Relaxed structures from a DFT study of the reaction GeH4(g) → GeH3* + H* (dissociative adsorption) at the two atoms of one dimer (bare Si and bare Si) on otherwise H-covered Si(001)-2×1

They can include metastable forms and reference structures, such as a clean host or a free molecule. Learned potentials proposed many of the starting structures, and made any amorphous part.

A slab (GeH50Si112), relaxed in r2SCAN+rVV10 with the first 64 atoms held:
163
Lattice="15.3748 0 0 0 15.3748 0 0 0 25" pbc="T T F"
H 1.922 0.789 6
H 5.766 0.789 6
H 9.609 0.789 6
H 13.453 0.789 6
H 1.922 3.055 6
H 5.766 3.055 6
H 9.609 3.055 6
H 13.453 3.055 6
H 1.922 4.633 6
H 5.766 4.633 6
H 9.609 4.633 6
H 13.453 4.633 6
H 1.922 6.899 6
H 5.766 6.899 6
H 9.609 6.899 6
H 13.453 6.899 6
H 1.922 8.476 6
H 5.766 8.476 6
H 9.609 8.476 6
H 13.453 8.476 6
H 1.922 10.742 6
H 5.766 10.742 6
H 9.609 10.742 6
H 13.453 10.742 6
H 1.922 12.32 6
H 5.766 12.32 6
H 9.609 12.32 6
H 13.453 12.32 6
H 1.922 14.586 6
H 5.766 14.586 6
H 9.609 14.586 6
H 13.453 14.586 6
Si 1.922 1.922 6.968
Si 5.766 1.922 6.968
Si 9.609 1.922 6.968
Si 13.453 1.922 6.968
Si 1.922 5.766 6.968
Si 5.766 5.766 6.968
Si 9.609 5.766 6.968
Si 13.453 5.766 6.968
Si 1.922 9.609 6.968
Si 5.766 9.609 6.968
Si 9.609 9.609 6.968
Si 13.453 9.609 6.968
Si 1.922 13.453 6.968
Si 5.766 13.453 6.968
Si 9.609 13.453 6.968
Si 13.453 13.453 6.968
Si 0 1.922 8.327
Si 3.844 1.922 8.327
Si 7.687 1.922 8.327
Si 11.531 1.922 8.327
Si 0 5.766 8.327
Si 3.844 5.766 8.327
Si 7.687 5.766 8.327
Si 11.531 5.766 8.327
Si 0 9.609 8.327
Si 3.844 9.609 8.327
Si 7.687 9.609 8.327
Si 11.531 9.609 8.327
Si 0 13.453 8.327
Si 3.844 13.453 8.327
Si 7.687 13.453 8.327
Si 11.531 13.453 8.327
Si 3.879 0 9.686
Si 7.656 0 9.685
Si 11.564 0 9.684
Si 15.343 0 9.683
Si 3.875 3.844 9.685
Si 7.651 3.843 9.682
Si 11.565 3.842 9.681
Si 15.338 3.845 9.687
Si 3.875 7.687 9.684
Si 7.661 7.687 9.684
Si 11.57 7.688 9.682
Si 15.341 7.687 9.684
Si 3.875 11.531 9.685
Si 7.651 11.532 9.681
Si 11.564 11.532 9.682
Si 15.337 11.53 9.687
Si 9.607 3.834 10.946
Si 9.605 11.538 10.949
Si 1.923 0 10.959
Si 9.61 -0.001 10.961
Si 1.92 3.845 10.959
Si 1.922 7.688 10.959
Si 9.617 7.687 10.957
Si 1.92 11.531 10.959
Si 5.769 0 11.13
Si 13.455 0 11.124
Si 5.765 3.844 11.129
Si 13.447 3.849 11.131
Si 5.769 7.687 11.121
Si 13.456 7.687 11.129
Si 5.765 11.532 11.128
Si 13.447 11.526 11.131
Si 1.922 1.923 12.275
Si 9.613 1.922 12.274
Si 1.919 5.766 12.277
Si 9.652 5.756 12.26
Si 1.918 9.609 12.277
Si 9.647 9.616 12.264
Si 1.922 13.453 12.274
Si 9.613 13.451 12.274
Si 5.77 1.924 12.533
Si 13.453 1.922 12.524
Si 5.764 5.773 12.528
Si 13.431 5.77 12.537
Si 5.762 9.603 12.527
Si 13.43 9.605 12.536
Si 5.769 13.451 12.533
Si 13.452 13.453 12.523
Si 7.816 5.738 13.739
Si 7.809 9.636 13.747
Si 0.108 1.923 13.766
Si 3.735 1.922 13.769
Si 7.803 1.925 13.773
Si 11.427 1.928 13.767
Si 0.096 5.763 13.76
Si 3.732 5.768 13.776
Si 11.412 5.84 13.802
Si 11.411 9.535 13.803
Si 0.095 9.612 13.759
Si 3.731 9.609 13.776
Si 11.426 13.446 13.767
Si 0.108 13.453 13.766
Si 3.735 13.454 13.769
Si 7.803 13.45 13.772
Si 8.741 7.686 14.667
Si 0.716 0 14.986
Si 3.124 0 14.988
Si 8.415 0 14.989
Si 10.823 0 14.983
Si 0.712 3.847 14.985
Si 3.121 3.843 14.989
Si 8.445 3.844 14.987
Si 10.852 3.868 14.975
Si 0.686 7.688 14.977
Si 3.087 7.689 14.982
Si 0.711 11.529 14.985
Si 3.12 11.534 14.989
Si 8.443 11.533 14.989
Si 10.851 11.506 14.976
Si 11.024 7.687 15.271
H 0.182 -0.001 16.38
H 3.66 0 16.382
H 7.88 -0.001 16.384
H 11.356 0 16.378
H 0.18 3.845 16.381
H 3.657 3.844 16.384
H 11.364 3.844 16.379
H 7.889 3.878 16.375
H 5.93 6.433 16.384
H 0.165 7.688 16.375
H 3.574 7.691 16.396
H 8.079 7.674 16.413
H 0.179 11.53 16.38
H 3.655 11.532 16.384
H 7.889 11.502 16.377
H 11.362 11.531 16.379
H 5.971 8.949 16.682
Ge 6.614 7.621 17.03
H 6.838 7.437 18.522

A slab (GeH50Si112), relaxed in r2SCAN+rVV10 with the first 64 atoms held:
163
Lattice="15.3748 0 0 0 15.3748 0 0 0 25" pbc="T T F"
H 1.922 0.789 6
H 5.766 0.789 6
H 9.609 0.789 6
H 13.453 0.789 6
H 1.922 3.055 6
H 5.766 3.055 6
H 9.609 3.055 6
H 13.453 3.055 6
H 1.922 4.633 6
H 5.766 4.633 6
H 9.609 4.633 6
H 13.453 4.633 6
H 1.922 6.899 6
H 5.766 6.899 6
H 9.609 6.899 6
H 13.453 6.899 6
H 1.922 8.476 6
H 5.766 8.476 6
H 9.609 8.476 6
H 13.453 8.476 6
H 1.922 10.742 6
H 5.766 10.742 6
H 9.609 10.742 6
H 13.453 10.742 6
H 1.922 12.32 6
H 5.766 12.32 6
H 9.609 12.32 6
H 13.453 12.32 6
H 1.922 14.586 6
H 5.766 14.586 6
H 9.609 14.586 6
H 13.453 14.586 6
Si 1.922 1.922 6.968
Si 5.766 1.922 6.968
Si 9.609 1.922 6.968
Si 13.453 1.922 6.968
Si 1.922 5.766 6.968
Si 5.766 5.766 6.968
Si 9.609 5.766 6.968
Si 13.453 5.766 6.968
Si 1.922 9.609 6.968
Si 5.766 9.609 6.968
Si 9.609 9.609 6.968
Si 13.453 9.609 6.968
Si 1.922 13.453 6.968
Si 5.766 13.453 6.968
Si 9.609 13.453 6.968
Si 13.453 13.453 6.968
Si 0 1.922 8.327
Si 3.844 1.922 8.327
Si 7.687 1.922 8.327
Si 11.531 1.922 8.327
Si 0 5.766 8.327
Si 3.844 5.766 8.327
Si 7.687 5.766 8.327
Si 11.531 5.766 8.327
Si 0 9.609 8.327
Si 3.844 9.609 8.327
Si 7.687 9.609 8.327
Si 11.531 9.609 8.327
Si 0 13.453 8.327
Si 3.844 13.453 8.327
Si 7.687 13.453 8.327
Si 11.531 13.453 8.327
Si 3.878 0 9.685
Si 7.657 0 9.685
Si 11.566 0 9.684
Si 15.343 0 9.683
Si 3.873 3.843 9.684
Si 7.651 3.842 9.68
Si 11.565 3.843 9.683
Si 15.335 3.846 9.688
Si 3.875 7.687 9.684
Si 7.662 7.688 9.684
Si 11.57 7.687 9.684
Si 15.34 7.688 9.685
Si 3.874 11.531 9.684
Si 7.652 11.532 9.681
Si 11.566 11.532 9.682
Si 15.337 11.529 9.688
Si 9.606 3.837 10.948
Si 9.608 11.54 10.947
Si 1.923 -0.001 10.958
Si 9.611 0.002 10.959
Si 1.918 3.844 10.958
Si 1.921 7.687 10.959
Si 9.616 7.689 10.959
Si 1.92 11.529 10.96
Si 5.769 0 11.127
Si 13.455 0 11.124
Si 5.764 3.84 11.123
Si 13.447 3.852 11.136
Si 5.769 7.688 11.119
Si 13.455 7.687 11.133
Si 5.765 11.533 11.124
Si 13.448 11.522 11.136
Si 1.922 1.921 12.274
Si 9.613 1.923 12.273
Si 1.917 5.765 12.275
Si 9.649 5.758 12.265
Si 1.921 9.608 12.278
Si 9.65 9.62 12.265
Si 1.923 13.452 12.275
Si 9.616 13.454 12.271
Si 5.769 1.922 12.531
Si 13.453 1.922 12.525
Si 5.759 5.768 12.518
Si 13.431 5.774 12.546
Si 5.764 9.606 12.523
Si 13.433 9.601 12.546
Si 5.769 13.452 12.53
Si 13.454 13.453 12.524
Si 7.802 5.728 13.737
Si 7.809 9.64 13.74
Si 0.108 1.922 13.767
Si 3.735 1.921 13.767
Si 7.802 1.923 13.77
Si 11.425 1.929 13.767
Si 0.101 5.766 13.766
Si 3.733 5.763 13.767
Si 11.406 5.842 13.812
Si 11.409 9.533 13.81
Si 0.103 9.606 13.768
Si 3.737 9.608 13.773
Si 11.427 13.448 13.766
Si 0.11 13.452 13.767
Si 3.736 13.453 13.768
Si 7.804 13.453 13.765
Si 8.716 7.681 14.66
Si 0.718 -0.001 14.986
Si 3.126 -0.001 14.987
Si 8.414 -0.001 14.987
Si 10.822 0.001 14.982
Si 0.715 3.845 14.986
Si 3.123 3.841 14.986
Si 8.44 3.839 14.988
Si 10.847 3.867 14.978
Si 0.712 7.685 14.988
Si 3.118 7.683 14.984
Si 0.716 11.528 14.986
Si 3.125 11.532 14.988
Si 8.444 11.539 14.982
Si 10.851 11.51 14.976
Si 10.993 7.688 15.276
H 7.809 7.497 16.299
H 0.184 -0.001 16.381
H 3.662 0 16.381
H 11.354 0.001 16.377
H 0.185 3.842 16.381
H 3.661 3.845 16.38
H 11.356 3.84 16.382
H 7.882 3.873 16.374
H 0.187 7.685 16.386
H 3.65 7.674 16.382
H 0.186 11.531 16.382
H 3.661 11.531 16.383
H 7.886 11.525 16.369
H 11.358 11.538 16.381
H 7.877 15.371 16.38
H 5.975 9.156 16.547
Ge 6.96 8.327 17.348
H 7.963 9.167 18.112
H 6.283 7.277 18.212
